Relaxed crystal structures

CaMgGe2O6 (C2/c), relaxed in r2SCAN:
{"group": "C2/c", "cell": {"a": 10.124, "b": 8.95, "c": 5.432, "beta": 105.28}, "sites": [["Ca", "4e", 0, 0.1949, 0.25], ["Mg", "4e", 0, 0.5886, 0.25], ["Ge", "8f", 0.2156, 0.0991, 0.7727], ["O", "8f", 0.1081, 0.4089, 0.1333], ["O", "8f", 0.1355, 0.2633, 0.6591], ["O", "8f", 0.1411, 0.0286, 0.0144]]}

CaGe(BO3)2 (R-3), relaxed in r2SCAN:
{"group": "R-3", "cell": {"a": 4.708, "c": 15.637}, "sites": [["Ca", "3a", 0, 0, 0], ["Ge", "3b", 0, 0, 0.5], ["B", "6c", 0, 0, 0.2335], ["O", "18f", 0.0207, 0.4013, 0.9042]]}

Ca3Ga2Ge4O14 (P321), relaxed in r2SCAN:
{"group": "P321", "cell": {"a": 8.124, "c": 4.884}, "sites": [["Ca", "3e", 0.4268, 0, 0], ["Ge", "1a", 0, 0, 0], ["Ge", "3f", 0.7549, 0, 0.5], ["Ga", "2d", "1/3", "2/3", 0.5213], ["O", "2d", "1/3", "2/3", 0.1603], ["O", "6g", 0.4498, 0.303, 0.3074], ["O", "6g", 0.213, 0.081, 0.7628]]}
